Relaxed structures: BaSn0.5Ti0.5O3/La0.5Y0.5Ga0.5In0.5O3 on GdScO3(001)

Each layer is strained to the substrate's lattice, and an alloy is one ordered cell. In a superlattice, the layers' middles were held while the interfaces relaxed.

Bulk La0.5Y0.5Ga0.5In0.5O3, strained in its (001) plane, started from a⁻a⁻c⁺ tilts (La0.5Y0.5Ga0.5In0.5O3), relaxed in r2SCAN:
{"group": "P-1", "cell": {"a": 5.601, "b": 5.601, "c": 7.956, "alpha": 90.27, "beta": 90.77, "gamma": 90.0}, "sites": [["Ga", "1b", 0, 0, 0.5], ["Ga", "1e", 0.5, 0.5, 0], ["In", "1a", 0, 0, 0], ["In", "1h", 0.5, 0.5, 0.5], ["La", "2i", 0.4908, 0.9526, 0.751], ["O", "2i", 0.0941, 0.9492, 0.2606], ["O", "2i", 0.1829, 0.7024, 0.5593], ["O", "2i", 0.2111, 0.6901, 0.9356], ["O", "2i", 0.2848, 0.1951, 0.5519], ["O", "2i", 0.3059, 0.2171, 0.943], ["O", "2i", 0.376, 0.4749, 0.2397], ["Y", "2i", 0.0187, 0.4459, 0.7456]]}

Bulk La0.5Y0.5Ga0.5In0.5O3, strained in its (001) plane, started from a⁻a⁻c⁻ tilts (La0.5Y0.5Ga0.5In0.5O3), relaxed in r2SCAN:
{"group": "P-1", "cell": {"a": 5.601, "b": 5.601, "c": 7.955, "alpha": 90.27, "beta": 90.76, "gamma": 90.0}, "sites": [["Ga", "1b", 0, 0, 0.5], ["Ga", "1e", 0.5, 0.5, 0], ["In", "1a", 0, 0, 0], ["In", "1h", 0.5, 0.5, 0.5], ["La", "2i", 0.4909, 0.9526, 0.7509], ["O", "2i", 0.0941, 0.9492, 0.2606], ["O", "2i", 0.183, 0.7024, 0.5594], ["O", "2i", 0.2111, 0.6902, 0.9357], ["O", "2i", 0.2848, 0.1951, 0.5518], ["O", "2i", 0.3057, 0.2173, 0.9428], ["O", "2i", 0.3761, 0.4749, 0.2396], ["Y", "2i", 0.0188, 0.4459, 0.7458]]}

A superlattice of the two layers (11 Ba, 7 Ga, 6 In, 7 La, 72 O, 6 Sn, 5 Ti and 6 Y atoms), relaxed in r2SCAN:
120
Lattice="5.601 0 0 0 5.601 0 -0.3482 0.1204 48.617" pbc="T T T"
Sn 5.59 0.035 0.005
O 3.96 1.207 0.127
O 4.412 3.984 0.081
O 2.688 2.805 2.027
O 0.132 0.01 2.089
Ba -0.002 2.78 2.066
Ba 2.83 5.561 2.096
O 4.252 1.362 4.104
Sn 2.802 2.789 4.119
O 4.234 4.237 4.103
O 1.386 1.337 4.188
O 1.351 4.211 4.187
Ti 0.028 5.593 4.156
Ba 0.001 2.796 6.205
O 2.818 2.797 6.249
O -0.015 5.597 6.166
Ba 2.808 5.595 6.208
O 1.434 1.434 8.277
O 4.166 1.434 8.277
Ti 2.8 2.8 8.277
O 1.434 4.167 8.277
O 4.166 4.167 8.277
Sn 0 5.601 8.277
Ba 0 2.801 10.346
O 2.8 2.801 10.304
Ba 2.8 5.601 10.346
O 0 5.601 10.389
O 1.366 1.366 12.416
O 4.235 1.366 12.416
Sn 2.8 2.8 12.416
O 1.366 4.235 12.416
O 4.235 4.235 12.416
Ti 0 5.601 12.416
O 0 5.601 14.443
Ba 0 2.8 14.485
O 2.8 2.8 14.527
Ba 2.8 5.601 14.485
O 1.437 1.435 16.525
Ti 2.785 2.805 16.537
O 1.43 4.164 16.518
O 4.167 1.442 16.572
O 4.162 4.168 16.564
Sn 0 5.602 16.55
Ba -0.009 2.799 18.6
O 2.723 2.816 18.579
O 0.071 5.594 18.644
Ba 2.794 5.609 18.603
O 4.207 1.345 20.548
O 4.265 4.22 20.559
Sn 2.806 2.824 20.674
Ti -0.058 5.612 20.695
O 1.371 1.371 20.812
O 1.448 4.33 20.87
O 5.252 5.605 22.629
La 2.763 0.158 22.739
O 3.031 2.666 22.704
Ba 0.034 2.835 22.779
O 1.804 4.396 24.404
O 1.397 1.482 24.47
Ga 2.766 2.76 24.817
In 0.034 5.51 24.804
O 4.006 1.252 25.135
O 4.401 3.843 25.244
O 2.08 2.952 26.698
La 2.805 5.389 26.684
Y -0.135 2.472 26.826
O 0.473 0.254 26.885
O 3.931 1.119 28.304
O 4.505 3.951 28.26
In 2.732 2.84 28.749
Ga -0.085 5.608 28.748
O 0.932 1.699 29.199
O 1.501 4.522 29.184
O 4.958 5.353 30.64
La 2.639 0.305 30.725
Y 0.007 3.141 30.689
O 3.393 2.693 30.81
O 1.055 1.78 32.194
O 1.585 4.429 32.253
Ga 2.667 2.847 32.706
In -0.134 5.647 32.706
O 3.748 1.265 33.16
O 4.278 3.914 33.219
O 1.947 2.996 34.613
Y 5.335 2.553 34.73
La 2.691 5.391 34.687
O 0.365 0.341 34.779
O 4.395 3.997 36.212
O 3.824 1.156 36.271
In 2.613 2.865 36.684
Ga -0.188 5.666 36.684
O 1.402 4.575 37.097
O 0.831 1.734 37.156
Y -0.109 3.177 38.638
O 4.861 5.39 38.589
La 2.535 0.34 38.681
O 3.279 2.734 38.755
O 0.95 1.813 40.138
O 1.465 4.469 40.206
Ga 2.547 2.89 40.66
In -0.251 5.696 40.664
O 3.636 1.322 41.135
O 4.149 3.971 41.2
O 1.806 3.041 42.561
O 0.238 0.399 42.737
Y 5.191 2.607 42.715
La 2.569 5.437 42.653
O 4.268 4.044 44.226
O 3.679 1.188 44.257
Ga -0.289 0.126 44.637
In 2.438 2.9 44.619
O 1.296 4.656 45.026
O 0.661 1.807 45.126
Y -0.324 3.222 46.638
O 4.843 5.501 46.566
La 2.448 0.338 46.653
O 3.037 2.817 46.654
O 0.872 1.762 48.215
O 1.228 4.449 48.262
Ga 2.525 2.947 48.607
